Relaxed structures: Ta3Sb on amorphous HfO2

The learned potential PET-MAD made the oxide and the electrode by melting and quenching. DFT then relaxed the atoms toward forces of 0.1 eV/Å.

A periodic stack of oxide and electrode (Hf42O84Sb15Ta43), relaxed in r2SCAN:
184
Lattice="10.5 0 0 0 10.5 0 0 0 27.3949" pbc="T T T"
O 9.005 3.015 0.11
Hf 4.051 5.605 0.114
Hf 5.56 0.103 0.351
O 7.05 9.162 0.856
O 1.348 2.156 1.014
Hf 7.019 6.997 0.981
O 0.292 7.674 1.198
O 5.686 5.591 1.512
O 9.094 0.717 1.621
O 3.505 4.256 1.641
O 0.71 4.639 1.6
O 3.314 6.828 1.702
O 1.929 9.916 1.731
O 4.612 9.48 1.751
Hf 10.371 9.573 2.016
O 6.124 1.075 2.142
O 8.599 6.349 2.243
Hf 2.038 3.25 2.598
Hf 0.048 6.2 2.602
Hf 3.196 8.612 2.81
O 6.548 7.616 2.905
Hf 6.882 9.617 2.954
Hf 4.435 5.464 3.078
O 8.868 8.77 3.064
Hf 9.173 1.828 3.416
O 3.026 1.682 3.464
O 1.242 7.623 3.578
O 0.117 0.232 3.685
Hf 5.017 1.677 3.712
O 0.399 2.975 3.772
O 5.314 3.728 3.771
O 2.639 4.701 4.063
O 4.194 7.234 4.146
O 7.921 0.515 4.233
O 8.06 3.315 4.181
O 5.283 10.211 4.23
Hf 8.12 7.088 4.273
O 9.694 5.629 4.415
O 2.521 9.587 4.616
Hf 1.506 0.947 5.065
O 6.532 6.016 5.128
O 7.297 8.816 5.101
O 9.755 8.058 5.517
Hf 1.31 8.167 5.53
O 9.912 1.7 5.581
O 5.777 1.873 5.645
Hf 6.462 3.892 5.551
Hf 9.688 3.872 5.596
Hf 9.173 10.068 5.668
O 2.489 2.407 6.022
Hf 2.596 4.372 6.029
Hf 4.714 6.936 6.048
Hf 6.16 10.202 6.096
O 2.675 6.799 6.282
O 0.716 10.019 6.323
O 4.615 4.819 6.38
O 0.741 4.566 6.588
O 8.068 4.084 6.678
O 5.097 8.71 6.819
O 7.877 10.44 7.053
Sb 0.77 7.167 9.383
Sb 8.183 6.373 9.466
Sb 4.615 6.458 9.613
Sb 10.093 3.875 9.956
Sb 3.613 9.061 10.073
Sb 0.667 0.615 10.595
Sb 6.465 1.738 10.812
Sb 3.026 2.269 11.023
Ta 2.058 5.23 11.032
Ta 5.166 4.347 11.318
Ta 7.9 4.417 11.815
Ta 9.874 6.354 11.828
Ta 6.717 7.178 11.809
Ta 9.012 1.708 11.946
Ta 1.407 8.504 11.887
Sb 9.055 9.041 12.157
Ta 4.428 10.384 12.398
Ta 3.826 6.912 12.51
Ta 0.607 3.303 12.607
Ta 7.145 0.035 13.433
Ta 1.793 0.763 13.431
Ta 3.429 3.979 13.383
Ta 6.36 2.715 13.561
Ta 1.344 6.17 13.707
Ta 5.956 5.417 13.921
Ta 5.482 8.365 14.201
Ta 9.023 3.9 14.288
Ta 8.263 6.897 14.301
Ta 2.701 8.868 14.379
Ta 9.604 1.163 14.675
Ta 10.357 8.729 14.793
Ta 4.395 0.845 15
Ta 1.634 2.998 15.253
Ta 3.524 6.307 15.432
Ta 4.745 3.723 15.813
Ta 0.059 5.495 15.993
Ta 7.121 9.608 16.129
Ta 7.173 1.933 16.16
Ta 1.411 0.136 16.301
Ta 7.697 4.692 16.486
Ta 6.047 6.815 16.524
Ta 4.28 9.2 16.831
Ta 9.897 2.725 16.925
Ta 1.467 7.737 16.942
Ta 8.855 7.548 17.081
Ta 3.402 1.841 17.41
Sb 2.303 4.618 17.573
Ta 5.251 4.365 18.212
Ta 5.745 0.746 18.349
Ta 8.58 0.007 18.396
Ta 10.009 5.304 18.638
Sb 3.944 7.084 18.683
Ta 6.565 8.694 18.837
Ta 2.372 9.547 18.81
Sb 0.909 1.413 18.907
Sb 7.752 2.916 18.927
Sb 7.404 5.99 19.095
Sb 10.459 8.075 19.328
O 5.461 1.022 20.378
O 8.748 0.122 20.516
Hf 4.539 2.79 20.691
O 0.172 4.8 20.719
O 6.674 8.666 20.856
O 3.201 4.379 21.096
Hf 1.451 3.338 21.4
Hf 6.904 0.104 21.461
O 5.154 6.672 21.494
O 3.027 1.829 21.554
Hf 10.444 10.398 21.589
O 1.919 9.762 21.791
O 0.251 1.845 21.98
O 5.497 3.746 22.144
O 7.489 5.532 22.128
Hf 9.486 5.67 22.162
O 10.14 8.444 22.374
Hf 4.197 5.41 22.566
Hf 6.626 7.423 22.612
O 7.507 1.595 22.704
O 9.23 3.813 22.849
O 5.305 0.29 22.949
Hf 3.369 0.333 22.986
Hf 1.583 8.093 23.041
O 2.486 6.325 23.059
Hf 7.229 3.546 23.176
O 7.409 9.427 23.248
O 1.402 3.599 23.355
O 10.024 0.218 23.589
O 0.144 6.11 23.754
O 3.275 8.957 23.81
O 8.331 7.058 23.852
Hf 10.255 2.294 24.021
O 5.282 7.077 24.039
O 3.761 4.42 24.345
Hf 9.237 8.885 24.338
Hf 6.803 0.613 24.594
O 2.97 1.397 24.552
O 5.89 2.521 24.724
Hf 1.76 5.122 24.748
O 7.49 4.648 24.817
O 0.801 8.588 24.753
O 8.418 2.162 25.01
O 10.316 4.038 25.262
Hf 9.102 5.887 25.454
Hf 4.306 8.189 25.481
Hf 4.015 2.815 25.582
O 8.309 10.147 25.608
O 5.462 9.887 25.729
O 2.859 6.655 25.977
O 0.436 1.658 26.056
O 9.402 7.765 26.101
O 2.411 3.915 26.41
Hf 7.198 3.537 26.468
O 0.53 5.847 26.5
O 2.688 9.17 26.6
Hf 0.961 7.871 26.698
O 5.24 4.016 26.809
Hf 9.091 0.969 26.948
O 6.939 1.417 26.899
O 5.33 7.158 26.943
O 7.906 5.516 27.087
O 3.888 1.292 27.178
Hf 0.451 3.642 27.202
Hf 2 0.456 27.317
O 0.091 9.943 27.313

A periodic stack of oxide and electrode (Hf42O84Sb15Ta43), relaxed in r2SCAN:
184
Lattice="10.5 0 0 0 10.5 0 0 0 27.1274" pbc="T T T"
O 6.254 8.717 0.064
O 0.108 0.608 0.175
O 4.153 0.987 0.178
O 8.798 7.762 0.212
Hf 6.965 0.063 0.43
O 6.63 2.045 0.894
Hf 1.966 7.334 0.912
O 0.607 5.595 1.033
O 3.206 8.992 1.052
O 4.15 3.265 1.426
O 2.014 1.12 1.657
Hf 4.941 8.162 1.708
O 6.663 7.019 1.817
O 9.167 3.215 1.887
O 3.577 6.481 1.912
O 0.581 8.257 1.901
O 8.348 10.065 1.85
Hf 10.489 1.358 2.15
Hf 3.947 1.326 2.228
O 5.607 10.142 2.159
Hf 9.19 8.044 2.284
O 6.09 4.635 2.425
Hf 7.271 3.021 2.737
O 8.82 6.042 2.729
Hf 3.982 4.705 2.845
Hf 10.383 4.691 2.751
O 0.655 2.853 3.347
O 1.917 5.114 3.549
O 0.215 0.157 3.691
O 8.42 1.483 3.722
O 5.796 1.741 3.663
Hf 6.859 6.206 3.744
O 3.304 0.258 3.849
O 3.379 2.821 3.76
O 5.175 7.796 3.764
O 7.807 8.385 3.825
Hf 7.098 10.355 3.817
O 10.283 7.714 4.207
O 7.664 4.237 4.356
O 4.964 5.217 4.573
Hf 1.884 3.422 5.017
O 10.354 4.826 4.979
O 2.409 8.134 5.042
Hf 1.667 10.084 5.108
Hf 4.38 1.284 5.261
Hf 1.116 6.51 5.344
O 5.67 10.143 5.263
Hf 9.623 1.112 5.422
Hf 4.375 8.521 5.464
O 7.828 6.552 5.582
O 8.199 10.183 5.571
O 1.218 1.637 5.661
Hf 9.078 8.25 5.661
Hf 8.481 4.593 6.129
O 3.825 2.992 6.189
O 2.403 5.133 6.181
O 0.032 9.822 6.198
O 3.366 10.302 6.274
O 9.032 2.717 6.387
Hf 4.492 5.001 6.502
O 4.673 7.014 6.611
O 10.368 7.066 6.698
O 6.472 4.446 6.997
Ta 6.494 4.145 8.991
Sb 1.952 9.54 9.116
Sb 6.904 1.278 9.348
Sb 8.795 5.812 9.259
Sb 4.083 2.45 9.375
Sb 4.496 7.684 9.584
Sb 1.327 4.341 10.148
Sb 10.113 0.764 10.312
Ta 4.253 5.048 10.507
Ta 4.463 10.39 10.579
Ta 8.699 3.232 10.667
Ta 1.792 7.289 10.808
Ta 6.826 5.793 11.283
Ta 9.848 8.62 11.506
Ta 5.943 2.882 11.624
Ta 2.08 10.211 11.88
Ta 9.881 5.817 12.001
Sb 6.68 8.552 11.967
Ta 7.494 0.677 12.225
Ta 3.3 2.49 12.207
Ta 0.598 2.922 12.579
Ta 3.795 7.751 12.608
Ta 2.123 5.392 12.722
Ta 10.085 0.376 13.179
Ta 4.848 4.963 13.229
Ta 8.372 3.192 13.303
Ta 4.92 10.476 13.286
Ta 1.094 8.108 13.654
Sb 7.607 5.731 13.996
Ta 8.845 8.28 14.187
Ta 2.37 0.706 14.389
Ta 5.382 2.412 14.54
Ta 10.487 5.368 14.681
Ta 5.878 7.924 14.752
Ta 2.724 3.663 14.897
Ta 7.745 0.857 15.041
Sb 0.074 2.472 15.338
Ta 3.026 6.345 15.308
Ta 10.471 10.152 15.805
Ta 5.566 4.961 15.899
Ta 2.827 8.945 16.016
Ta 5.161 10.379 16.121
Ta 7.979 3.541 16.226
Ta 8.177 6.36 16.604
Ta 0.307 7.514 16.573
Ta 7.823 8.97 16.634
Ta 2.763 1.485 17.002
Ta 0.975 4.724 17.038
Ta 5.388 7.544 17.46
Ta 5.463 2.184 17.705
Ta 3.67 4.306 17.67
Sb 8.421 1.213 17.851
Sb 2.652 6.942 18.206
Sb 0.966 9.869 18.359
Sb 6.459 4.978 18.595
Ta 6.391 9.916 18.739
Ta 3.737 9.956 18.709
Sb 9.607 5.675 18.838
O 5.714 1.836 19.739
Hf 3.517 2.381 20.212
O 1.641 2.727 20.499
O 3.644 0.317 20.577
O 8.765 2.697 20.634
O 6.799 9.848 20.718
Hf 7.25 1.464 21.092
O 4.31 4.049 21.241
O 0.153 0.371 21.401
Hf 8.073 4.713 21.383
O 4.207 7.854 21.415
Hf 0.061 2.354 21.554
O 6.848 6.32 21.591
Hf 5.003 9.617 21.606
O 1.9 6.055 21.74
O 10.047 4.561 21.792
Hf 3.755 6.018 22.05
O 9.284 7.691 22.148
O 6.932 3.274 22.253
O 8.388 0.621 22.63
O 5.745 1.071 22.591
Hf 10.036 9.577 22.72
Hf 0.2 6.209 22.769
Hf 4.938 3.173 23.029
O 1.17 8.283 23.011
O 3.241 2.161 23.114
Hf 7.487 7.385 23.137
O 5.915 8.876 23.342
O 0.386 2.363 23.547
O 8.404 5.475 23.472
O 3.377 4.645 23.617
O 5.702 4.96 23.91
O 3.814 7.14 24.1
O 0.91 5.032 24.24
O 8.445 9.027 24.18
Hf 7.189 0.862 24.256
Hf 2.061 3.181 24.378
O 0.135 10.256 24.566
O 8.435 2.488 24.779
Hf 7.432 4.26 24.81
Hf 2.01 7.993 24.776
O 5.947 2.549 24.862
O 10.354 7.204 24.971
O 6.769 7.117 25.081
Hf 5.214 8.654 25.283
Hf 4.275 5.523 25.37
O 3.324 9.418 25.371
Hf 10.214 1.612 25.487
O 5.952 0.019 25.584
O 1.897 1.489 25.581
O 3.494 3.731 25.933
Hf 9.598 8.955 25.86
O 8.427 0.294 26.094
O 0.334 3.427 26.125
Hf 0.116 5.377 26.132
O 2.186 6.377 26.161
O 8.54 5.24 26.257
O 6.026 4.679 26.46
O 1.143 8.774 26.535
O 4.798 6.992 26.716
Hf 5.027 2.741 26.771
Hf 2.22 0.097 26.94
Hf 7.041 6.563 27.002

A periodic stack of oxide and electrode (Hf42O84Sb15Ta43), relaxed in r2SCAN:
184
Lattice="10.5 0 0 0 10.5 0 0 0 27.2126" pbc="T T T"
Hf 0.909 4.099 0.018
O 1.244 0.883 0.135
Hf 2.782 10.036 0.071
O 6.557 0.784 0.181
O 9.745 5.726 0.905
O 9.444 8.39 0.885
Hf 5.926 9.421 0.918
O 8.233 2.499 1.046
O 1.878 5.849 0.965
O 2.693 3.472 1.177
O 7.183 5.329 1.266
Hf 10.198 1.294 1.403
O 5.077 2.696 1.424
O 4.439 5.961 1.387
Hf 0.704 7.539 1.434
O 7.13 7.794 1.481
O 4.062 0.105 1.611
O 10.46 3.324 1.665
O 1.861 9.282 1.77
Hf 6.662 1.63 2.135
Hf 8.665 4.29 2.154
O 4.949 8.352 2.501
O 7.121 10.193 2.454
Hf 6.032 6.488 2.636
O 1.42 1.522 2.661
Hf 3.488 1.971 2.653
Hf 8.597 8.764 2.734
Hf 2.942 5.3 2.766
O 9.826 0.012 2.929
O 2.304 7.263 3.095
O 10.237 7.656 3.233
Hf 3.291 9.121 3.289
O 7.927 2.528 3.459
O 5.304 1.459 3.643
O 3.806 3.682 3.677
O 6.792 4.885 3.765
O 9.417 4.957 3.839
O 7.593 7.415 3.974
O 4.454 6.174 4.116
O 3.132 0.506 4.158
O 1.439 5.138 4.162
Hf 0.979 0.648 4.381
O 1.395 9.204 4.7
Hf 1.044 7.167 4.837
O 9.94 1.781 5.102
Hf 5.205 4.276 5.074
Hf 0.16 3.813 5.17
Hf 8.085 5.831 5.224
O 4.55 9.032 5.19
Hf 7.934 2.05 5.405
O 1.756 2.438 5.352
Hf 5.057 0.59 5.457
O 7.025 0.304 5.646
O 6.06 2.698 5.828
O 8.695 3.928 5.986
O 6.149 5.906 6.03
O 9.953 6.485 6.016
O 2.606 7.071 6.037
Hf 4.517 7.217 6.015
O 3.828 4.408 6.487
O 3.86 1.368 6.831
O 0.921 4.357 6.935
Hf 2.71 2.944 7.051
Ta 10.367 5.653 7.998
Sb 6.976 8.744 8.17
Sb 7.612 5.592 8.598
Sb 0.392 8.624 8.612
Sb 0.265 1.867 8.754
Sb 4.047 6.688 9.072
Sb 7.849 2.374 9.161
Sb 4.693 3.185 9.762
Ta 8.753 10.114 9.812
Ta 1.42 6.47 9.995
Ta 9.048 7.221 10.318
Ta 1.814 3.72 10.374
Ta 5.734 10.384 10.408
Ta 9.608 4.278 10.595
Ta 6.176 7.682 10.702
Sb 2.627 0.519 10.911
Ta 6.735 4.763 11.144
Ta 3.428 8.245 11.327
Ta 10.162 1.331 11.415
Ta 0.405 8.946 11.609
Ta 3.831 5.271 11.752
Ta 7.208 1.798 11.86
Ta 7.868 9.444 12.317
Ta 4.315 2.368 12.446
Ta 0.807 5.799 12.443
Ta 8.325 6.408 12.818
Ta 4.94 9.97 12.9
Ta 1.425 2.92 12.974
Ta 8.989 3.527 13.262
Ta 5.509 7.033 13.331
Ta 1.961 10.495 13.62
Ta 6.101 4.145 13.694
Ta 2.573 7.636 13.797
Ta 9.599 0.587 13.988
Ta 10.168 8.183 14.167
Ta 6.644 1.215 14.367
Ta 3.161 4.678 14.374
Ta 0.131 5.159 14.906
Ta 3.687 1.811 15.026
Ta 7.165 8.728 14.952
Ta 0.76 2.279 15.546
Ta 7.704 5.721 15.466
Ta 4.186 9.314 15.459
Ta 4.863 6.448 15.944
Ta 8.443 2.858 15.969
Ta 1.223 9.822 16.112
Ta 1.809 7.01 16.201
Sb 5.705 3.528 16.44
Ta 8.805 0.029 16.573
Ta 6.048 0.489 16.815
Sb 9.425 7.528 16.875
Sb 2.268 4.286 17.072
Ta 9.951 4.608 17.379
Ta 6.322 8.18 17.443
Sb 3.095 0.783 17.62
Sb 3.599 7.997 18.037
Sb 9.969 1.932 18.23
Sb 7.47 10.078 19.049
O 1.073 6.619 20.54
O 4.363 4.322 20.667
O 4.166 7.87 20.791
O 0.938 10.078 20.829
O 1.421 2.991 20.936
O 9.444 4.628 21.068
O 6.707 6.205 21.082
O 6.686 2.678 21.372
Hf 0.91 4.819 21.428
Hf 4.593 6.062 21.605
Hf 0.698 8.238 21.552
O 9.214 8.281 21.596
Hf 0.683 1.304 21.705
Hf 7.66 4.498 21.826
O 3.801 0.872 21.95
Hf 4.703 2.855 21.951
O 6.485 9.883 21.955
O 9.275 1.325 22.096
Hf 4.409 9.368 22.079
Hf 7.421 7.892 22.159
O 2.773 5.548 22.538
Hf 7.369 1.228 22.746
O 2.405 8.877 22.782
O 5.567 4.676 22.999
O 5.371 7.54 23.01
O 8.068 6.022 23.289
O 0.524 4.486 23.405
O 0.433 7.277 23.467
O 1.441 1.371 23.571
O 5.569 1.744 23.602
O 3.442 3.095 23.604
O 7.859 3.405 23.64
O 7.459 8.622 24.062
O 4.623 9.782 24.121
Hf 3.616 1.082 24.176
Hf 2.42 4.668 24.311
Hf 9.787 5.822 24.452
Hf 1.708 8.399 24.584
O 8.028 0.76 24.679
Hf 6.664 4.707 24.74
O 0.019 9.787 24.733
O 3.394 7.203 24.922
Hf 5.588 8.194 24.943
O 2.344 10.259 25.289
Hf 0.579 1.21 25.417
Hf 8.711 9.414 25.493
O 1.002 5.506 25.702
O 9.335 7.44 25.65
O 1.973 3 25.811
O 8.424 5.037 25.811
O 6.184 6.415 25.816
O 3.769 4.882 25.973
O 6.165 3.273 26.064
O 3.99 1.259 26.249
O 9.936 2.758 26.187
Hf 7.854 2.01 26.278
O 6.996 8.796 26.489
O 1.802 8.106 26.796
O 9.254 0.425 26.892
Hf 4.194 3.092 26.887
Hf 3.417 6.666 26.9
O 4.412 8.588 26.907
Hf 8.108 6.682 27.138

A periodic stack of oxide and electrode (Hf42O84Sb15Ta43), relaxed in r2SCAN:
184
Lattice="10.5 0 0 0 10.5 0 0 0 26.4882" pbc="T T T"
Hf 2.811 1.928 0.076
Hf 2.941 7.113 0.148
Hf 6.908 7.106 0.331
O 0.834 1.418 0.46
O 6.737 10.175 0.749
O 8.73 6.02 0.823
O 8.713 2.95 0.875
O 1.135 6.429 1.055
O 4.976 7.698 1.069
O 2.664 8.901 1.094
Hf 6.832 1.815 1.296
O 4.847 2.797 1.269
O 6.32 5.321 1.392
O 3.64 5.525 1.401
O 0.168 9.498 1.474
Hf 4.626 9.767 1.476
O 2.31 3.337 1.645
Hf 8.654 9.456 1.742
O 2.983 0.847 1.977
Hf 8.428 4.55 2.114
O 7.343 7.925 2.249
Hf 1.771 5.079 2.392
O 8.242 0.704 2.57
O 5.458 0.821 2.696
O 7.113 3.121 2.783
Hf 1.676 9.987 2.783
Hf 5.064 5.863 2.926
Hf 3.71 2.558 3.039
O 10.321 4.319 2.951
O 3.846 9.382 3.426
O 0.739 1.051 3.642
O 4.953 4.103 3.798
O 7.4 5.541 3.761
O 2.925 6.224 3.818
O 9.143 8.946 3.77
O 2.146 3.776 4.13
Hf 7.447 7.665 4.262
Hf 0.272 2.798 4.352
O 5.349 7.249 4.367
O 1.546 8.825 4.529
Hf 5.096 0.209 4.643
Hf 8.336 0.466 4.6
O 8.859 2.507 4.634
O 3.696 1.572 4.724
O 6.812 9.529 4.729
Hf 6.849 3.522 4.795
Hf 3.43 7.983 4.954
O 6.582 1.554 5.154
O 0.439 6.381 5.36
Hf 2.02 5.215 5.674
Hf 10.344 8.555 5.749
O 8.66 7.324 5.834
O 9.692 10.388 5.892
O 4.162 9.502 6.079
O 0.424 3.895 6.196
O 7.855 4.33 6.263
Hf 9.414 5.446 6.51
O 2.951 6.861 6.563
Sb 4.554 3.876 7.032
Ta 4.446 0.03 7.788
O 0.117 8.464 7.808
Sb 1.59 1.251 8.057
Sb 7.293 10.257 8.136
Ta 0.938 4.059 8.428
Ta 2.797 5.912 8.423
Ta 6.54 2.606 8.534
Sb 7.629 6.621 8.707
Ta 10.415 6.796 9.065
Ta 5.274 8.284 9.377
Ta 3.839 2.506 9.508
Ta 5.542 5.06 9.474
Ta 0.323 9.631 9.628
Ta 8.852 3.929 9.691
Ta 3.095 10.29 9.974
Ta 5.671 0.583 10.305
Ta 8.506 1.35 10.318
Ta 2.716 7.542 10.516
Ta 7.826 8.841 10.653
Ta 1.003 2.058 10.928
Ta 3.248 4.51 11.131
Ta 0.542 5.172 11.157
Ta 6.325 3.328 11.459
Ta 8.245 5.868 11.49
Ta 10.361 7.819 11.781
Ta 5.442 6.326 11.899
Ta 1.848 9.883 12.188
Ta 4.712 9.002 12.267
Ta 9.44 10.41 12.402
Ta 3.592 1.654 12.48
Ta 9.32 3.263 12.598
Sb 6.481 0.542 12.849
Ta 2.564 6.712 13.029
Ta 7.52 7.952 13.22
Ta 1.56 3.948 13.36
Sb 4.464 4.207 13.728
Ta 0.695 1.249 14.037
Ta 7.349 4.746 13.994
Ta 9.919 6.084 13.991
Ta 5.024 6.946 14.513
Sb 0.945 8.551 14.483
Ta 8.252 1.587 14.59
Ta 3.459 10.151 14.607
Ta 5.361 1.866 15.188
Ta 6.073 9.488 15.2
Ta 8.985 9.541 15.328
Ta 10.17 3.751 15.402
Ta 2.605 2.604 15.519
Ta 2.443 5.721 15.642
Sb 7.631 6.955 15.892
Sb 7.526 3.506 16.652
Sb 1.869 0.146 16.834
Sb 4.013 8.102 16.814
Ta 9.98 1.451 16.942
Sb 0.052 6.257 17.067
Sb 4.346 4.116 17.154
Sb 7.229 0.439 17.267
Sb 1.298 3.74 17.829
O 10.143 1.515 18.828
O 0.132 8.81 19.584
Hf 0.315 0.152 20.138
Hf 6.97 1.41 20.221
O 7.121 3.374 20.195
O 4.929 1.357 20.346
O 1.433 5.946 20.264
O 5.337 5.648 20.353
Hf 10.256 7.082 20.434
O 3.573 8.191 20.461
O 6.17 9.719 20.599
O 8.711 0.334 20.69
O 2.985 4.102 20.71
Hf 3.491 6.232 20.691
O 8.158 7.222 20.66
O 2.307 0.641 20.838
Hf 7.167 5.253 21.011
Hf 0.943 4.018 21.157
O 9.53 5.043 21.213
Hf 4.164 9.909 21.198
O 0.003 2.258 21.64
Hf 4.014 2.648 21.588
Hf 7.164 8.589 21.847
O 0.208 10.249 22.14
O 7.157 1.591 22.245
O 0.406 7.549 22.188
O 6.437 6.791 22.495
Hf 9.153 1.024 22.612
O 4.024 0.921 22.835
O 2.315 2.825 22.771
O 7.439 4.415 22.829
O 3.355 6.388 22.755
Hf 1.734 0.819 22.934
O 5.031 3.612 22.93
O 5.228 8.961 22.871
O 2.675 9.414 22.909
O 0.848 4.787 23.006
O 8.194 9.659 23.29
Hf 9.316 4.845 23.437
Hf 1.787 7.702 23.508
Hf 6.605 2.716 23.831
Hf 5.161 6.949 24.019
O 8.741 2.654 24.07
O 9.15 6.64 24.13
O 0.055 0.988 24.287
Hf 2.505 4.38 24.27
Hf 4.296 10.127 24.412
O 6.186 0.696 24.539
O 3.585 8.17 24.945
O 2.35 0.426 24.987
O 1.609 6.18 25.042
O 0.673 8.409 25.128
O 6.178 8.363 25.213
Hf 7.52 9.864 25.194
O 3.883 3.129 25.31
O 3.957 5.639 25.251
O 6.364 5.81 25.33
O 9.846 4.601 25.424
O 1.438 3.237 25.452
Hf 9.974 2.596 25.791
O 6.582 2.997 25.89
Hf 10.106 6.621 25.871
Hf 0.496 10.227 25.951
O 9.024 0.384 26.184
O 4.339 0.369 26.355
Hf 5.159 4.354 26.376
O 8.595 8.315 26.358

A periodic stack of oxide and electrode (Hf42O84Sb15Ta43), relaxed in r2SCAN:
184
Lattice="10.5 0 0 0 10.5 0 0 0 27.4254" pbc="T T T"
Hf 4.174 10.057 0.042
Hf 6.124 3.902 0.119
Hf 1.112 1.392 0.166
Hf 2.322 4.724 0.298
O 7.82 5.188 0.677
Hf 10.439 8.584 0.685
Hf 7.823 1.14 0.845
O 9.747 2.007 0.769
O 5.863 2.064 1.015
O 0.125 4.838 1.065
O 1.339 10.08 1.138
O 9.093 9.937 1.415
O 1.512 7.625 1.565
O 6.854 7.334 1.844
O 1.426 2.335 2.029
O 4.067 9.363 1.962
O 6.7 10.218 1.973
O 5.684 4.605 2.053
O 2.473 5.333 2.14
O 7.863 2.856 2.232
O 9.608 7.398 2.173
Hf 9.915 3.101 2.599
Hf 7.425 5.479 2.7
Hf 0.75 6.072 2.807
Hf 8.111 8.716 2.825
Hf 2.273 9.074 2.845
O 4.114 1.334 3.009
Hf 5.682 2.807 3.017
O 9.362 4.968 3.384
Hf 5.316 10.215 3.464
O 1.519 0.179 3.807
Hf 2.378 2.151 3.764
O 1.112 3.88 3.989
O 1.376 7.687 4.084
O 9.456 1.976 4.163
O 7.784 6.849 4.18
O 6.379 1.421 4.324
O 4.075 3.435 4.29
O 7.032 4.179 4.427
O 6.801 9.217 4.373
O 9.38 9.292 4.371
O 3.946 9.055 4.529
Hf 10.39 0.413 5.163
Hf 8.728 5.641 5.447
O 0.238 5.783 5.491
O 1.337 1.924 5.617
Hf 7.598 2.436 5.651
O 4.905 6.149 5.76
Hf 0.859 3.842 6
Hf 4.535 4.261 6.026
Hf 0.713 7.79 5.999
Hf 7.887 9.08 6.064
O 8.429 0.584 6.214
Hf 4.356 7.973 6.2
O 9.172 3.771 6.265
O 9.037 7.392 6.493
O 0.381 9.637 6.574
O 6.05 3.112 6.682
O 2.666 4.206 6.666
O 2.462 7.554 6.727
O 6.179 8.575 6.836
Sb 3.77 9.692 8.814
Sb 6.547 0.597 9.362
Sb 3.905 6.69 9.5
Sb 1.499 1.901 9.871
Sb 0.536 4.59 10.023
Sb 8.788 7.746 10.255
Ta 6.002 8.621 10.551
Sb 0.421 9.844 10.996
Ta 3.875 0.877 11.1
Sb 7.05 4.715 11.076
Ta 2.904 8.54 11.333
Sb 4.105 3.722 11.688
Ta 6.323 1.887 11.755
Ta 2.101 5.823 11.932
Ta 8.137 10.012 12.032
Sb 9.062 2.25 12.137
Ta 4.92 6.503 12.159
Ta 9.647 5.128 12.541
Ta 1.465 3.121 12.685
Ta 7.595 7.079 12.678
Ta 5.525 9.531 12.957
Ta 10.282 7.765 13.07
Ta 2.457 10.349 13.321
Ta 10.279 0.333 13.826
Ta 4.3 1.787 13.809
Ta 6.438 4.124 13.981
Sb 2.625 7.617 14.016
Ta 7.26 1.281 14.498
Ta 3.662 4.778 14.455
Ta 9.58 3.232 14.677
Sb 5.805 7.043 14.739
Ta 8.111 9.095 14.919
Ta 0.941 5.531 14.954
Ta 1.789 2.716 15.419
Ta 8.685 6.119 15.471
Ta 5.136 9.957 15.574
Ta 0.319 8.526 15.684
Ta 2.357 0.123 16.02
Ta 9.854 0.83 16.405
Ta 4.687 2.3 16.431
Ta 7.663 3.289 16.621
Ta 5.564 5.104 16.725
Ta 3.098 7.582 16.789
Ta 7.02 0.48 17.242
Ta 10.338 4.017 17.22
Ta 6.394 7.869 17.264
Ta 2.591 4.873 17.389
Ta 8.871 8.608 17.714
Ta 0.239 6.591 17.977
Ta 1.978 1.926 18.074
Ta 4.007 9.892 18.198
Ta 7.976 5.624 18.313
Ta 0.99 9.591 18.478
Sb 9.349 1.836 18.916
Sb 4.458 3.526 18.984
Ta 4.734 6.565 19.053
Ta 2.438 7.545 19.401
Sb 6.505 9.612 19.554
O 7.397 5.245 20.142
O 0.719 6.405 20.184
O 0.62 9.592 20.509
O 5.188 6.813 21.033
Hf 7.232 7.104 21.183
Hf 2.468 10.372 21.202
O 3.373 1.691 21.32
Hf 0.572 4.579 21.292
O 9.322 3.832 21.431
O 7.118 1.584 21.535
O 2.477 8.15 21.538
Hf 7.375 3.673 21.643
O 8.907 8.308 21.596
Hf 0.369 7.817 21.715
O 4.293 9.9 21.964
Hf 5.25 1.213 22.245
O 5.271 3.383 22.197
O 2.517 5.13 22.272
O 1.183 2.893 22.457
O 6.48 8.521 22.505
Hf 8.002 10.017 22.456
Hf 3.294 3.339 22.624
O 7.325 5.739 22.645
Hf 4.394 7.918 22.61
O 0.216 5.922 22.733
O 1.529 0.035 23.085
O 9.16 1.012 23.346
O 7.516 3.498 23.651
O 0.238 8.219 23.693
O 6.594 0.512 23.768
O 4.011 1.704 23.827
Hf 0.414 1.655 23.853
O 4.847 6.212 23.967
O 2.702 7.502 24.12
O 8.414 9.171 24.25
Hf 1.828 5.638 24.274
O 4.78 8.842 24.411
Hf 6.594 5.244 24.466
O 2.81 3.823 24.583
Hf 1.626 9.251 24.807
Hf 7.827 2.019 24.952
O 9.746 2.779 25.142
Hf 9.293 7.418 25.069
O 7.022 7.403 25.151
Hf 6.544 9.494 25.204
O 5.831 3.292 25.468
O 0.19 5.655 25.471
O 1.02 0.635 25.576
O 8.286 5.456 25.61
Hf 4.06 2.323 25.735
Hf 4.268 7.263 25.68
O 5.177 0.548 26.046
O 0.367 8.457 26.11
O 7.736 0.399 26.345
O 2.738 6.042 26.251
O 3.024 8.931 26.351
O 5.596 5.743 26.526
Hf 9.669 4.215 26.672
O 7.874 2.966 26.817
O 1.198 3.299 26.788
O 5.587 8.504 26.945
O 8.79 7.836 26.995
O 3.105 1.252 27.25
O 4.003 3.728 27.339
Hf 7.062 6.951 27.3
